Relaxed point defects in ReTeSeCl4 (I-4)

Each is one defect in a periodic cell, named by the atoms that it adds and removes. Nearby atoms may have rearranged, and its site needn't be the most stable one. Unless it was free, the lattice is the bulk crystal's, which may come from another functional.

Te in place of one Cl atom (Cl31Re8Se8Te9, charge -1), relaxed in r2SCAN+rVV10:
56
Lattice="10.7931 0 0 0 -10.7931 0 0 0 -13.2941" pbc="T T T"
Cl 6.57 -7.81 -13.139
Cl 4.164 -2.998 -13.068
Re 0.265 -9.494 -12.294
Re 10.444 -1.353 -12.324
Cl 10.037 -7.231 -12.056
Cl 0.641 -3.617 -12.092
Se 8.807 -10.357 -11.971
Se 1.9 -0.466 -11.936
Te 8.654 -3.264 -11.58
Te 2.04 -7.63 -11.423
Cl 4.099 -8.789 -10.987
Cl 6.677 -2.076 -10.973
Cl 6.929 -5.947 -10.106
Cl 3.777 -4.815 -10.068
Cl 10.168 -1.652 -9.87
Te 0.616 -9.238 -9.528
Cl 7.393 -9.48 -8.98
Cl 3.421 -1.287 -8.963
Te 8.624 -7.501 -8.483
Te 2.192 -3.241 -8.398
Se 4.912 -7.329 -7.975
Se 5.863 -3.427 -7.983
Cl 8.981 -4.733 -7.918
Cl 1.782 -5.997 -7.816
Re 6.706 -5.695 -7.651
Re 4.067 -5.054 -7.619
Cl 2.458 -9.588 -6.763
Cl 8.406 -1.171 -6.832
Cl 9.564 -8.298 -6.455
Cl 1.219 -2.342 -6.44
Re 5.095 -6.699 -5.63
Re 5.73 -4.053 -5.641
Cl 6.047 -8.979 -5.397
Cl 4.776 -1.774 -5.387
Se 7.369 -5.856 -5.323
Se 3.469 -4.901 -5.268
Te 7.55 -2.181 -4.871
Te 3.294 -8.57 -4.792
Cl 9.532 -3.398 -4.357
Cl 1.298 -7.367 -4.32
Cl 9.215 -10.221 -3.488
Cl 1.606 -0.545 -3.467
Cl 4.885 -6.922 -3.174
Cl 6.015 -3.796 -3.19
Cl 8.783 -6.679 -2.34
Cl 2 -4.111 -2.313
Te 7.58 -8.666 -1.791
Te 3.197 -2.13 -1.745
Se 10.317 -1.948 -1.384
Se 0.466 -8.831 -1.334
Cl 7.163 -0.642 -1.275
Cl 3.598 -10.177 -1.209
Re 9.455 -10.483 -1.028
Re 1.309 -0.313 -1.007
Cl 3.011 -6.76 -0.336
Cl 7.747 -4.193 -0.262

Te in place of one Cl atom (Cl31Re8Se8Te9, charge +2, atomic moments summing to 0.7 μB), loosely relaxed in r2SCAN+rVV10:
56
Lattice="10.7931 0 0 0 -10.7931 0 0 0 -13.2941" pbc="T T T"
Cl 6.566 -7.909 -13.131
Cl 3.571 -3.134 -12.736
Re 0.282 -9.444 -12.294
Re 10.611 -1.382 -12.282
Cl 10.052 -7.208 -12.058
Te 1.297 -3.692 -12.078
Se 2.014 -0.306 -11.959
Se 8.865 -10.409 -11.936
Te 2.08 -7.547 -11.535
Te 8.719 -3.249 -11.493
Cl 4.072 -8.686 -10.976
Cl 6.774 -2.052 -11.025
Cl 7.056 -5.9 -10.056
Cl 3.923 -4.934 -10.093
Cl 0.553 -9.177 -9.855
Cl 10.302 -1.636 -9.835
Cl 7.558 -9.409 -8.968
Cl 3.258 -1.345 -9.005
Te 2.149 -3.353 -8.393
Te 8.712 -7.434 -8.329
Se 5.041 -7.368 -7.981
Se 5.83 -3.416 -7.958
Cl 1.86 -6.157 -7.927
Cl 8.994 -4.626 -7.81
Re 4.099 -5.137 -7.654
Re 6.762 -5.656 -7.612
Cl 2.458 -9.62 -6.869
Cl 8.294 -1.122 -6.795
Cl 1.071 -2.519 -6.497
Cl 9.618 -8.323 -6.357
Re 5.13 -6.732 -5.639
Re 5.668 -4.061 -5.621
Cl 6.153 -8.971 -5.402
Cl 4.599 -1.834 -5.38
Se 7.358 -5.799 -5.261
Se 3.432 -5.002 -5.318
Te 3.358 -8.661 -4.916
Te 7.419 -2.111 -4.851
Cl 1.369 -7.509 -4.299
Cl 9.408 -3.27 -4.262
Cl 1.69 -0.654 -3.495
Cl 9.257 -10.316 -3.449
Cl 4.862 -7.006 -3.195
Cl 5.878 -3.806 -3.166
Cl 2.059 -3.983 -2.452
Cl 8.721 -6.766 -2.333
Te 3.16 -1.963 -1.947
Te 7.542 -8.746 -1.802
Se 0.381 -8.817 -1.352
Se 10.386 -1.967 -1.351
Cl 3.562 -10.048 -1.32
Cl 7.232 -0.753 -1.23
Re 9.459 -10.532 -0.987
Re 1.323 -0.248 -1.005
Cl 2.934 -6.626 -0.26
Cl 7.909 -4.247 -0.165

Se in place of one Re atom (Cl32Re7Se9Te8, charge +1), loosely relaxed in r2SCAN+rVV10:
56
Lattice="10.7931 0 0 0 -10.7931 0 0 0 -13.2941" pbc="T T T"
Cl 2.629 -6.368 -13.198
Cl 4.396 -2.595 -13.187
Cl 6.408 -8.345 -13.055
Re 10.628 -1.539 -12.486
Cl 1.317 -3.318 -12.157
Se 8.965 -10.623 -12.084
Se 1.685 -0.035 -12.094
Se 0.172 -8.713 -11.647
Te 8.738 -3.46 -11.563
Cl 6.942 -1.912 -11.204
Cl 10.491 -5.756 -11.104
Te 2.092 -6.966 -11.027
Cl 3.866 -8.577 -10.933
Cl 3.895 -4.912 -10.205
Cl 6.992 -6.029 -10.111
Cl 10.32 -1.771 -10.004
Cl 0.584 -9.238 -9.412
Cl 3.303 -1.366 -9.159
Cl 7.528 -9.483 -9.038
Te 2.15 -3.296 -8.454
Te 8.664 -7.5 -8.376
Se 5.845 -3.479 -8.075
Se 4.977 -7.409 -7.991
Cl 1.835 -6.179 -7.951
Cl 8.968 -4.711 -7.883
Re 6.726 -5.725 -7.666
Re 4.069 -5.141 -7.708
Cl 8.326 -1.201 -6.97
Cl 2.443 -9.673 -6.8
Cl 1.217 -2.394 -6.52
Cl 9.594 -8.354 -6.385
Re 5.09 -6.736 -5.665
Re 5.666 -4.073 -5.721
Cl 4.668 -1.817 -5.524
Cl 6.128 -8.968 -5.406
Se 3.412 -4.975 -5.369
Se 7.33 -5.827 -5.316
Te 7.451 -2.151 -5.002
Te 3.333 -8.668 -4.849
Cl 9.439 -3.328 -4.432
Cl 1.345 -7.545 -4.192
Cl 1.515 -0.483 -3.589
Cl 9.159 -10.412 -3.516
Cl 5.922 -3.797 -3.283
Cl 4.843 -6.98 -3.209
Cl 2.387 -4.073 -2.36
Cl 8.403 -7.084 -2.292
Te 3.352 -1.945 -1.898
Te 7.33 -9.117 -1.791
Se 10.509 -2.206 -1.524
Cl 3.43 -9.961 -1.367
Cl 7.25 -1.218 -1.414
Se 0.12 -8.995 -1.1
Re 1.268 -0.351 -1.135
Re 9.343 -0.081 -1.102
Cl 7.754 -4.511 -0.139

Se in place of one Re atom (Cl32Re7Se9Te8, charge +3), loosely relaxed in r2SCAN+rVV10:
56
Lattice="10.7931 0 0 0 -10.7931 0 0 0 -13.2941" pbc="T T T"
Cl 2.979 -6.275 -13.239
Cl 4.187 -2.804 -13.159
Cl 6.518 -8.051 -13.05
Re 10.431 -1.434 -12.471
Se 1.807 -0.411 -12.161
Se 9.002 -10.381 -12.106
Cl 0.715 -3.634 -12.148
Se 0.558 -8.747 -11.828
Cl 10.029 -6.928 -11.825
Te 8.645 -3.332 -11.54
Te 2.401 -6.781 -11.074
Cl 6.773 -1.985 -11.06
Cl 3.956 -8.449 -10.822
Cl 4.034 -4.96 -10.23
Cl 7.092 -5.934 -10.054
Cl 10.226 -1.619 -10.004
Cl 0.63 -9.121 -9.618
Cl 3.256 -1.396 -9.077
Cl 7.7 -9.37 -9.033
Te 2.129 -3.329 -8.378
Te 8.782 -7.387 -8.29
Cl 1.963 -6.327 -8.068
Se 5.83 -3.44 -8.003
Se 5.123 -7.407 -7.937
Cl 9.001 -4.58 -7.826
Re 4.11 -5.18 -7.686
Re 6.791 -5.653 -7.597
Cl 8.19 -1.096 -6.916
Cl 2.542 -9.697 -6.813
Cl 1.181 -2.498 -6.449
Cl 9.72 -8.296 -6.344
Re 5.637 -4.048 -5.66
Re 5.161 -6.732 -5.62
Cl 4.57 -1.83 -5.456
Se 3.408 -5.044 -5.357
Cl 6.261 -8.924 -5.34
Se 7.364 -5.737 -5.24
Te 3.449 -8.737 -4.853
Te 7.365 -2.062 -4.947
Cl 9.389 -3.197 -4.413
Cl 1.443 -7.673 -4.138
Cl 1.438 -0.608 -3.578
Cl 9.124 -10.373 -3.526
Cl 4.876 -6.978 -3.167
Cl 5.861 -3.776 -3.215
Cl 2.129 -4.193 -2.372
Cl 8.589 -6.918 -2.294
Te 3.224 -2.153 -1.902
Te 7.378 -8.853 -1.783
Se 10.283 -2.188 -1.493
Cl 3.403 -10.122 -1.391
Se 0.23 -9.02 -1.278
Cl 7.124 -0.949 -1.307
Re 9.299 -10.763 -1.163
Re 1.182 -0.43 -1.198
Cl 7.726 -4.357 -0.15

Se in place of one Re atom (Cl32Re7Se9Te8, charge -1), loosely relaxed in r2SCAN+rVV10:
56
Lattice="10.7931 0 0 0 -10.7931 0 0 0 -13.2941" pbc="T T T"
Cl 6.446 -8.202 -13.217
Cl 4.369 -2.789 -13.21
Cl 2.644 -6.292 -12.922
Se 10.659 -7.959 -12.467
Re 10.553 -1.313 -12.482
Se 9.205 -10.154 -12.205
Cl 0.989 -3.395 -12.193
Se 1.781 -0.104 -12.248
Te 8.821 -3.172 -11.513
Cl 6.864 -1.9 -11.005
Cl 3.816 -8.772 -10.908
Te 1.817 -7.296 -10.82
Cl 10.615 -5.712 -10.363
Cl 7.012 -5.967 -10.062
Cl 3.794 -4.986 -10.074
Cl 10.357 -1.462 -9.994
Cl 0.675 -9.091 -9.408
Cl 3.237 -1.476 -9.188
Cl 7.487 -9.49 -9.031
Te 2.098 -3.417 -8.466
Te 8.645 -7.52 -8.367
Se 4.966 -7.424 -7.976
Se 5.797 -3.501 -7.986
Cl 8.927 -4.686 -7.754
Cl 1.846 -6.264 -7.746
Re 6.708 -5.744 -7.617
Re 4.048 -5.182 -7.618
Cl 2.62 -9.799 -6.865
Cl 8.252 -1.205 -6.88
Cl 1.135 -2.449 -6.544
Cl 9.518 -8.404 -6.353
Re 5.091 -6.798 -5.627
Re 5.666 -4.135 -5.636
Cl 6.13 -9.046 -5.42
Cl 4.657 -1.882 -5.414
Se 7.33 -5.895 -5.281
Se 3.42 -5.036 -5.272
Te 3.367 -8.78 -4.884
Te 7.446 -2.218 -4.9
Cl 1.322 -7.67 -4.374
Cl 9.451 -3.397 -4.399
Cl 9.177 -10.448 -3.674
Cl 1.577 -0.668 -3.72
Cl 4.846 -7.058 -3.178
Cl 5.964 -3.885 -3.19
Cl 8.566 -6.856 -2.339
Cl 2.205 -4.247 -2.298
Te 7.478 -8.946 -1.91
Te 3.279 -2.149 -1.902
Cl 3.593 -10.162 -1.526
Se 10.42 -2.121 -1.476
Se 0.38 -8.952 -1.435
Cl 7.216 -0.883 -1.319
Re 1.331 -0.377 -1.258
Re 9.487 -10.677 -1.244
Cl 7.875 -4.368 -0.054

Se in place of one Re atom (Cl32Re7Se9Te8, charge -3), loosely relaxed in r2SCAN+rVV10:
56
Lattice="10.7931 0 0 0 -10.7931 0 0 0 -13.2941" pbc="T T T"
Cl 4.571 -2.629 -13.122
Re 10.41 -1.561 -12.394
Se 8.719 -10.58 -12.219
Se 1.367 -10.735 -11.984
Cl 1.462 -3.11 -11.918
Se 10.495 -8.764 -11.736
Te 8.738 -3.425 -11.55
Te 1.946 -7.212 -11.182
Cl 10.434 -5.726 -11.133
Cl 4.031 -8.546 -11.035
Cl 6.688 -2.101 -10.882
Cl 6.925 -6.119 -10.14
Cl 3.931 -4.68 -10.109
Cl 10.138 -1.695 -9.893
Cl 7.321 -9.631 -9.045
Cl 1.174 -8.543 -9.038
Cl 3.618 -1.086 -9.024
Te 8.549 -7.671 -8.49
Te 2.35 -3.047 -8.521
Se 4.759 -7.334 -8.022
Se 5.992 -3.487 -8.019
Cl 1.736 -5.653 -7.863
Cl 8.992 -4.931 -7.912
Re 6.686 -5.814 -7.704
Re 4.102 -4.99 -7.67
Cl 8.517 -1.369 -6.913
Cl 2.516 -9.827 -6.527
Cl 9.462 -8.541 -6.476
Cl 1.354 -2.219 -6.525
Re 5.022 -6.728 -5.675
Re 5.798 -4.133 -5.683
Cl 5.937 -9.028 -5.48
Se 7.332 -6.006 -5.377
Cl 4.979 -1.798 -5.435
Se 3.484 -4.848 -5.32
Te 7.706 -2.366 -4.92
Te 3.253 -8.598 -4.683
Cl 9.662 -3.669 -4.497
Cl 1.22 -7.443 -4.211
Cl 9.178 -10.507 -3.741
Cl 1.581 -0.489 -3.55
Cl 4.877 -6.921 -3.202
Cl 6.103 -3.895 -3.248
Cl 8.446 -7.095 -2.491
Cl 2.51 -4.028 -2.337
Te 7.36 -9.194 -2.028
Te 3.366 -1.872 -1.704
Cl 7.092 -1.145 -1.581
Se 10.498 -2.254 -1.427
Cl 3.377 -9.909 -1.207
Re 9.317 -0.099 -1.248
Se 0.012 -9.067 -1.107
Re 1.244 -0.365 -1.043
Cl 7.759 -4.505 -0.165
Cl 6.287 -8.347 -0.093
Cl 2.597 -6.449 -0.123

Se in place of one Re atom (Cl32Re7Se9Te8, charge +2, atomic moments summing to 1 μB), loosely relaxed in r2SCAN+rVV10:
56
Lattice="10.7931 0 0 0 -10.7931 0 0 0 -13.2941" pbc="T T T"
Cl 2.886 -6.275 -13.194
Cl 4.227 -2.831 -13.23
Cl 6.505 -8.122 -13.077
Re 10.515 -1.473 -12.452
Se 9.032 -10.42 -12.111
Cl 0.876 -3.557 -12.098
Se 1.85 -0.319 -12.072
Se 0.636 -8.887 -11.82
Cl 10.288 -6.646 -11.711
Te 8.65 -3.321 -11.594
Te 2.295 -6.917 -11.064
Cl 6.823 -1.924 -11.086
Cl 4.039 -8.469 -10.854
Cl 3.936 -4.938 -10.191
Cl 7.036 -5.939 -10.069
Cl 10.223 -1.657 -9.986
Cl 0.686 -9.118 -9.528
Cl 3.248 -1.392 -9.058
Cl 7.634 -9.398 -9.032
Te 2.108 -3.339 -8.393
Te 8.727 -7.403 -8.347
Cl 1.889 -6.259 -7.991
Se 5.814 -3.448 -8.021
Se 5.057 -7.401 -7.948
Cl 8.971 -4.607 -7.843
Re 4.078 -5.16 -7.679
Re 6.752 -5.67 -7.619
Cl 8.197 -1.107 -6.921
Cl 2.511 -9.708 -6.792
Cl 1.138 -2.501 -6.464
Cl 9.7 -8.276 -6.393
Re 5.631 -4.053 -5.675
Re 5.126 -6.73 -5.628
Cl 4.57 -1.829 -5.476
Cl 6.214 -8.934 -5.368
Se 7.341 -5.764 -5.266
Se 3.398 -5.02 -5.345
Te 7.361 -2.074 -4.953
Te 3.408 -8.72 -4.841
Cl 9.37 -3.22 -4.397
Cl 1.403 -7.638 -4.164
Cl 1.446 -0.59 -3.569
Cl 9.158 -10.352 -3.539
Cl 4.86 -6.982 -3.178
Cl 5.858 -3.781 -3.233
Cl 2.107 -4.183 -2.4
Cl 8.596 -6.933 -2.288
Te 3.222 -2.138 -1.947
Te 7.397 -8.896 -1.811
Se 10.321 -2.179 -1.478
Cl 3.453 -10.156 -1.391
Cl 7.138 -0.964 -1.351
Re 9.321 -10.755 -1.151
Se 0.266 -9.025 -1.221
Re 1.228 -0.448 -1.139
Cl 7.691 -4.319 -0.198

Se in place of one Re atom (Cl32Re7Se9Te8, charge -2, atomic moments summing to 1 μB), loosely relaxed in r2SCAN+rVV10:
56
Lattice="10.7931 0 0 0 -10.7931 0 0 0 -13.2941" pbc="T T T"
Cl 2.669 -6.976 -13.261
Cl 6.327 -8.265 -13.18
Cl 4.435 -2.574 -13.173
Se 10.208 -7.793 -12.47
Re 10.568 -1.192 -12.397
Se 9.058 -10.175 -12.151
Se 1.867 -10.724 -12.121
Cl 1.211 -3.153 -12.049
Te 9.001 -3.217 -11.494
Te 1.759 -8.083 -11.219
Cl 6.926 -2.096 -11.036
Cl 4.134 -8.94 -10.611
Cl 10.788 -5.745 -10.473
Cl 7.049 -5.954 -10.1
Cl 3.733 -5.097 -10.119
Cl 10.286 -1.454 -9.925
Cl 0.525 -9.254 -9.32
Cl 3.165 -1.553 -9.201
Cl 7.576 -9.422 -9.013
Te 2.057 -3.546 -8.543
Te 8.723 -7.427 -8.398
Se 5.753 -3.497 -8.064
Se 5.029 -7.438 -7.97
Cl 1.875 -6.343 -7.764
Cl 8.932 -4.602 -7.813
Re 6.727 -5.706 -7.654
Re 4.049 -5.216 -7.663
Cl 8.273 -1.177 -6.926
Cl 2.632 -9.767 -6.826
Cl 1.109 -2.584 -6.577
Cl 9.586 -8.266 -6.348
Re 5.65 -4.085 -5.7
Re 5.127 -6.754 -5.638
Cl 4.611 -1.841 -5.498
Cl 6.193 -8.99 -5.393
Se 7.353 -5.802 -5.316
Se 3.422 -5.017 -5.326
Te 7.393 -2.139 -4.952
Te 3.413 -8.739 -4.861
Cl 1.395 -7.625 -4.289
Cl 9.394 -3.267 -4.331
Cl 1.538 -0.564 -3.658
Cl 9.146 -10.432 -3.636
Cl 4.856 -6.986 -3.182
Cl 5.923 -3.791 -3.247
Cl 8.337 -6.955 -2.389
Cl 2.342 -4.095 -2.222
Te 7.323 -9.053 -1.87
Te 3.293 -1.922 -1.843
Cl 3.521 -9.956 -1.503
Se 0.184 -8.869 -1.36
Se 10.511 -2.071 -1.368
Cl 7.18 -1.026 -1.283
Re 9.368 -10.717 -1.207
Re 1.298 -0.212 -1.168
Cl 8.177 -4.433 -0.113

Se in place of one Te atom (Cl32Re8Se9Te7, charge -2), loosely relaxed in r2SCAN+rVV10:
56
Lattice="10.7931 0 0 0 -10.7931 0 0 0 -13.2941" pbc="T T T"
Cl 4.285 -2.919 -13.205
Cl 6.389 -7.894 -13.019
Re 10.542 -1.238 -12.257
Re 0.384 -9.341 -12.215
Se 2.541 -7.899 -12.001
Cl 9.98 -7.213 -11.969
Cl 0.79 -3.483 -12.045
Se 8.901 -10.259 -11.864
Se 2.003 -0.355 -11.907
Te 8.828 -3.208 -11.496
Cl 6.793 -2.093 -10.908
Cl 4.013 -9.461 -10.374
Cl 6.964 -5.927 -10.157
Cl 3.717 -4.88 -10.103
Cl 0.445 -9.194 -9.772
Cl 10.292 -1.562 -9.795
Cl 7.436 -9.466 -8.977
Cl 3.26 -1.388 -9.013
Te 8.657 -7.492 -8.54
Te 2.132 -3.379 -8.411
Se 4.968 -7.384 -8.071
Se 5.826 -3.466 -8.032
Cl 8.986 -4.689 -7.948
Cl 1.844 -6.193 -7.845
Re 6.733 -5.714 -7.711
Re 4.072 -5.14 -7.674
Cl 2.458 -9.65 -6.875
Cl 8.398 -1.179 -6.818
Cl 9.672 -8.305 -6.556
Cl 1.218 -2.476 -6.4
Re 5.132 -6.767 -5.709
Re 5.722 -4.108 -5.688
Cl 6.126 -9.026 -5.483
Se 7.388 -5.885 -5.377
Cl 4.722 -1.845 -5.44
Se 3.477 -5.002 -5.329
Te 3.339 -8.675 -4.928
Te 7.498 -2.194 -4.88
Cl 1.367 -7.487 -4.339
Cl 9.48 -3.372 -4.297
Cl 1.558 -0.425 -3.455
Cl 9.16 -10.171 -3.389
Cl 4.88 -7.026 -3.253
Cl 5.972 -3.848 -3.231
Cl 2.055 -3.917 -2.486
Cl 8.567 -6.666 -2.274
Te 3.254 -1.954 -1.811
Te 7.486 -8.706 -1.651
Cl 3.61 -10.025 -1.255
Se 0.428 -8.731 -1.269
Se 10.374 -1.861 -1.303
Cl 7.222 -0.673 -1.131
Re 1.348 -0.197 -0.965
Re 9.481 -10.419 -0.92
Cl 2.145 -6.262 -0.278
Cl 7.92 -4.193 -0.163

Se in place of one Te atom (Cl32Re8Se9Te7, charge -1, atomic moments summing to 0.7 μB), loosely relaxed in r2SCAN+rVV10:
56
Lattice="10.7931 0 0 0 -10.7931 0 0 0 -13.2941" pbc="T T T"
Cl 4.266 -2.895 -13.15
Cl 6.432 -7.9 -13.014
Re 10.522 -1.285 -12.276
Re 0.33 -9.398 -12.231
Cl 0.74 -3.541 -12.077
Cl 10.004 -7.239 -11.993
Se 8.874 -10.312 -11.883
Se 1.972 -0.402 -11.922
Se 2.368 -7.783 -11.8
Te 8.775 -3.234 -11.516
Cl 6.768 -2.081 -10.932
Cl 4.03 -9.207 -10.682
Cl 6.98 -5.932 -10.135
Cl 3.767 -4.872 -10.111
Cl 0.511 -9.208 -9.81
Cl 10.283 -1.592 -9.823
Cl 7.47 -9.468 -8.971
Cl 3.302 -1.37 -9.007
Te 8.663 -7.477 -8.488
Te 2.148 -3.364 -8.43
Se 4.975 -7.368 -8.04
Se 5.836 -3.453 -8.015
Cl 1.833 -6.142 -7.881
Cl 8.992 -4.688 -7.924
Re 6.74 -5.702 -7.685
Re 4.078 -5.124 -7.67
Cl 2.471 -9.636 -6.875
Cl 8.38 -1.172 -6.822
Cl 9.682 -8.307 -6.521
Cl 1.188 -2.473 -6.45
Re 5.127 -6.749 -5.687
Re 5.711 -4.091 -5.671
Cl 6.133 -9.002 -5.455
Cl 4.704 -1.836 -5.427
Se 7.379 -5.86 -5.345
Se 3.464 -4.989 -5.325
Te 3.348 -8.668 -4.915
Te 7.489 -2.177 -4.878
Cl 1.365 -7.5 -4.322
Cl 9.475 -3.349 -4.298
Cl 9.156 -10.197 -3.391
Cl 1.574 -0.447 -3.442
Cl 4.87 -7.012 -3.232
Cl 5.955 -3.83 -3.215
Cl 2.11 -3.938 -2.419
Cl 8.589 -6.703 -2.267
Te 3.269 -1.959 -1.78
Te 7.478 -8.722 -1.666
Se 0.405 -8.763 -1.282
Se 10.372 -1.889 -1.327
Cl 3.575 -9.985 -1.22
Cl 7.214 -0.702 -1.143
Re 1.334 -0.216 -0.971
Re 9.464 -10.449 -0.938
Cl 2.421 -6.415 -0.331
Cl 7.879 -4.205 -0.183

Se in place of one Cl atom (Cl31Re8Se9Te8, charge +1), loosely relaxed in r2SCAN+rVV10:
56
Lattice="10.7931 0 0 0 -10.7931 0 0 0 -13.2941" pbc="T T T"
Cl 4.223 -2.748 -13.099
Cl 6.489 -7.878 -12.966
Re 0.229 -9.343 -12.385
Re 10.556 -1.247 -12.317
Cl 0.863 -3.464 -12.175
Cl 9.964 -7.115 -12.131
Se 1.982 -0.209 -12.129
Se 8.839 -10.326 -11.908
Te 1.985 -7.385 -11.659
Te 8.786 -3.222 -11.493
Cl 3.946 -8.52 -10.953
Cl 6.841 -2.105 -10.779
Cl 6.828 -5.753 -10.037
Cl 0.541 -9.042 -9.934
Cl 3.816 -4.686 -9.898
Cl 3.286 -1.489 -9.764
Cl 10.537 -1.47 -9.774
Te 1.846 -3.283 -9.171
Cl 7.31 -9.443 -8.983
Te 8.517 -7.458 -8.472
Se 4.864 -7.253 -7.957
Cl 1.797 -6.025 -7.82
Cl 8.929 -4.687 -7.843
Se 5.778 -3.377 -7.676
Re 6.664 -5.652 -7.556
Re 3.996 -5.036 -7.337
Cl 2.583 -9.727 -7.069
Se 2.389 -2.878 -6.845
Cl 9.612 -8.363 -6.603
Cl 8.309 -1.228 -6.595
Re 5.139 -6.837 -5.589
Cl 6.119 -9.095 -5.516
Re 5.748 -4.184 -5.382
Se 7.405 -5.976 -5.258
Te 3.359 -8.84 -5.017
Se 3.505 -5.154 -4.981
Cl 4.851 -1.897 -4.972
Te 7.648 -2.37 -4.633
Cl 1.34 -7.708 -4.474
Cl 9.688 -3.565 -4.388
Cl 1.462 -0.561 -3.558
Cl 9.025 -10.23 -3.425
Cl 4.865 -7.252 -3.172
Cl 6.047 -4.047 -2.949
Cl 8.518 -6.733 -2.254
Cl 2.016 -3.97 -2.27
Te 3.207 -1.974 -1.801
Te 7.393 -8.742 -1.667
Se 0.272 -8.755 -1.45
Cl 3.464 -9.944 -1.445
Se 10.301 -1.903 -1.356
Cl 7.136 -0.73 -1.121
Re 1.241 -0.19 -1.118
Re 9.37 -10.468 -0.986
Cl 2.95 -6.474 -0.312
Cl 7.878 -4.184 -0.106

Se in place of one Cl atom (Cl31Re8Se9Te8, charge +3), loosely relaxed in r2SCAN+rVV10:
56
Lattice="10.7931 0 0 0 -10.7931 0 0 0 -13.2941" pbc="T T T"
Cl 6.568 -7.934 -13.002
Cl 4.272 -2.808 -13.031
Re 0.242 -9.409 -12.302
Re 10.538 -1.343 -12.274
Cl 10 -7.197 -12.108
Cl 0.915 -3.525 -12.074
Se 1.951 -0.317 -12.014
Se 8.842 -10.396 -11.898
Te 2.061 -7.482 -11.602
Te 8.689 -3.31 -11.561
Cl 3.996 -8.674 -10.952
Cl 6.811 -2.102 -10.87
Cl 6.733 -5.695 -10.061
Cl 0.499 -9.126 -9.871
Cl 3.752 -4.522 -9.908
Cl 10.356 -1.612 -9.749
Cl 2.888 -1.414 -9.567
Te 1.57 -3.456 -9.22
Cl 7.177 -9.397 -9.005
Te 8.455 -7.458 -8.526
Se 4.783 -7.139 -7.969
Cl 8.947 -4.698 -7.905
Cl 1.74 -5.775 -7.775
Se 5.909 -3.276 -7.703
Re 6.655 -5.592 -7.59
Re 4.03 -4.84 -7.392
Cl 2.571 -9.655 -6.998
Se 2.666 -2.701 -7.033
Cl 9.58 -8.32 -6.665
Cl 8.293 -1.116 -6.618
Cl 6.135 -8.988 -5.551
Re 5.153 -6.76 -5.607
Re 5.781 -4.102 -5.408
Se 7.426 -5.913 -5.295
Te 3.363 -8.749 -4.961
Se 3.553 -5.064 -4.981
Cl 4.739 -1.883 -5.002
Te 7.664 -2.25 -4.65
Cl 1.355 -7.614 -4.428
Cl 9.681 -3.431 -4.401
Cl 1.527 -0.568 -3.467
Cl 9.198 -10.316 -3.397
Cl 4.932 -7.187 -3.182
Cl 6.119 -3.98 -2.997
Cl 8.648 -6.799 -2.282
Cl 2.102 -4.067 -2.205
Te 7.491 -8.774 -1.688
Te 3.273 -2.06 -1.733
Se 0.383 -8.828 -1.368
Cl 3.529 -10.056 -1.307
Se 10.373 -2.012 -1.316
Cl 7.227 -0.791 -1.146
Re 1.298 -0.283 -1.052
Re 9.452 -10.554 -0.976
Cl 2.97 -6.608 -0.277
Cl 7.81 -4.211 -0.204

Se in place of one Cl atom (Cl31Re8Se9Te8, charge -1), relaxed in r2SCAN+rVV10:
56
Lattice="10.7931 0 0 0 -10.7931 0 0 0 -13.2941" pbc="T T T"
Cl 6.56 -7.795 -13.126
Cl 4.261 -2.936 -13.11
Re 0.309 -9.468 -12.285
Re 10.528 -1.335 -12.251
Cl 10.078 -7.223 -12.059
Se 8.851 -10.379 -11.901
Se 0.616 -3.753 -11.94
Se 1.984 -0.453 -11.948
Te 2.091 -7.548 -11.558
Te 8.891 -3.322 -11.452
Cl 4.081 -8.716 -10.969
Cl 6.67 -1.948 -10.833
Cl 6.992 -5.99 -10.112
Cl 3.841 -4.844 -10.135
Cl 0.594 -9.157 -9.837
Cl 10.314 -1.473 -9.759
Cl 7.376 -9.51 -8.958
Cl 3.372 -1.295 -8.993
Te 2.17 -3.274 -8.486
Te 8.584 -7.541 -8.426
Se 4.917 -7.341 -8.01
Se 5.867 -3.438 -8.041
Cl 1.797 -6.047 -7.922
Cl 8.986 -4.751 -7.891
Re 6.713 -5.709 -7.669
Re 4.07 -5.072 -7.686
Cl 8.416 -1.217 -6.858
Cl 2.387 -9.6 -6.824
Cl 9.561 -8.405 -6.45
Cl 1.184 -2.429 -6.499
Re 5.063 -6.702 -5.671
Re 5.7 -4.059 -5.686
Cl 4.751 -1.781 -5.463
Cl 6.023 -8.975 -5.415
Se 7.327 -5.852 -5.322
Se 3.429 -4.898 -5.349
Te 3.252 -8.58 -4.877
Te 7.522 -2.187 -4.905
Cl 1.27 -7.378 -4.341
Cl 9.488 -3.397 -4.328
Cl 9.194 -10.284 -3.435
Cl 1.562 -0.57 -3.45
Cl 4.811 -6.945 -3.217
Cl 5.948 -3.79 -3.227
Cl 8.744 -6.741 -2.362
Cl 2.06 -4.1 -2.329
Te 7.558 -8.724 -1.757
Te 3.23 -2.101 -1.762
Cl 3.59 -10.118 -1.261
Se 0.438 -8.857 -1.338
Se 10.337 -1.976 -1.283
Cl 7.191 -0.683 -1.195
Re 9.458 -10.504 -0.96
Re 1.324 -0.314 -0.988
Cl 2.998 -6.597 -0.231
Cl 7.931 -4.229 -0.144
